Relaxed surfaces of Hg2CdZnS4 (I-42m)

Miller indices refer to the conventional cell with roughly a = 5.8 Å, c = 11.6 Å. A slab's termination, or an adsorbate's site, needn't be the most stable one. Unless it was free, the lattice is the bulk crystal's, which may come from another functional.

A (102) slab (6 Cd, 12 Hg, 24 S and 6 Zn atoms), relaxed in r2SCAN+rVV10:
48
Lattice="5.7571 0 0 0 16.2345 0 0 0 24.7879" pbc="T T F"
S 4.208 8.106 7.019
S 4.111 16.088 7.117
S 4.287 12.378 7.168
S 4.518 4.054 7.293
Hg 3.204 2.053 7.847
Hg 3.229 10.253 7.782
Cd 3.156 6.03 7.879
Zn 3.153 14.187 7.892
Hg 5.703 8.08 9.016
Hg 5.716 16.209 9.013
Zn 5.687 4.033 9.282
Cd 5.692 12.18 9.263
S 1.269 2.116 9.447
S 1.463 14.197 9.38
S 1.26 5.946 9.463
S 1.401 10.119 9.521
S 4.265 4.035 11.183
S 4.21 8.248 11.255
S 4.091 12.046 11.281
S 4.426 0 11.402
Zn 2.791 10.09 11.433
Cd 2.809 1.949 11.502
Hg 2.847 6.161 11.577
Hg 2.858 14.298 11.63
Hg 5.726 3.9 13.211
Hg 5.736 11.997 13.158
Cd 5.687 8.111 13.286
S 1.547 10.06 13.386
Zn 5.669 16.205 13.355
S 1.331 1.813 13.533
S 1.213 14.249 13.507
S 1.387 6.026 13.605
S 4.138 4.114 15.325
S 4.148 7.944 15.341
S 4.28 16.176 15.267
S 4.341 12.098 15.408
Zn 2.808 6.028 15.506
Cd 2.813 14.115 15.525
Hg 2.825 1.981 15.772
Hg 2.838 10.086 15.775
Cd 0.277 4.03 16.909
Hg 0.325 8.008 16.941
Zn 0.274 12.108 16.896
Hg 0.35 16.042 17.006
S 1.639 6.007 17.495
S 1.409 13.917 17.62
S 1.232 10.207 17.671
S 1.329 1.954 17.769

A (102) slab (9 Cd, 18 Hg, 36 S and 9 Zn atoms), relaxed in r2SCAN+rVV10 with the first 24 atoms held:
72
Lattice="5.7571 0 0 0 16.2345 0 0 0 30.8758" pbc="T T F"
S 1.527 10.091 13.278
S 1.352 1.849 13.401
Hg 0 4.009 13.409
Cd 0 8.068 13.409
Hg 0 12.127 13.409
S 1.352 14.287 13.416
Zn 0 16.185 13.409
S 1.527 6.046 13.539
S 4.405 16.166 15.307
Hg 2.879 1.968 15.438
S 4.231 4.128 15.446
Zn 2.879 6.026 15.438
S 4.231 7.925 15.43
Hg 2.879 10.085 15.438
Cd 2.879 14.144 15.438
S 4.405 12.121 15.569
S 1.527 6.007 17.336
Cd 0 3.985 17.467
Hg 0 8.043 17.467
S 1.352 10.204 17.475
Zn 0 12.102 17.467
S 1.352 14.001 17.46
Hg 0 16.161 17.467
S 1.527 1.962 17.598
S 4.346 8.099 7.031
S 4.25 16.074 7.115
S 4.408 12.378 7.184
S 4.615 4.065 7.299
Hg 3.351 10.245 7.747
Hg 3.329 2.034 7.793
Cd 3.241 6.04 7.849
Zn 3.254 14.187 7.866
Hg 0.025 0.001 9.088
Hg 5.75 8.113 9.109
Zn 0.024 4.034 9.293
Cd 0.03 12.166 9.301
S 1.545 14.198 9.33
S 1.383 2.129 9.389
S 1.342 5.959 9.427
S 1.524 10.123 9.49
S 4.419 4.017 11.228
S 4.303 8.244 11.331
Cd 2.914 1.968 11.428
Zn 2.887 10.096 11.399
S 4.246 12.008 11.352
S 4.504 16.231 11.438
Hg 2.965 6.108 11.459
Hg 2.991 14.226 11.492
Hg 2.965 5.945 19.417
Cd 2.914 10.085 19.448
S 4.504 12.056 19.438
Hg 2.991 14.062 19.383
S 4.246 0.045 19.524
Zn 2.887 1.957 19.477
S 4.303 3.809 19.545
S 4.419 8.036 19.648
S 1.524 1.93 21.386
S 1.342 6.094 21.449
S 1.383 9.924 21.487
S 1.545 14.09 21.546
Zn 0.024 8.019 21.583
Cd 0.03 16.121 21.575
Hg 5.75 3.94 21.767
Hg 0.025 12.052 21.787
Cd 3.241 6.013 23.027
Zn 3.254 14.1 23.01
Hg 3.351 1.808 23.129
Hg 3.329 10.019 23.083
S 4.615 7.988 23.577
S 4.408 15.909 23.692
S 4.346 3.953 23.845
S 4.25 12.213 23.761
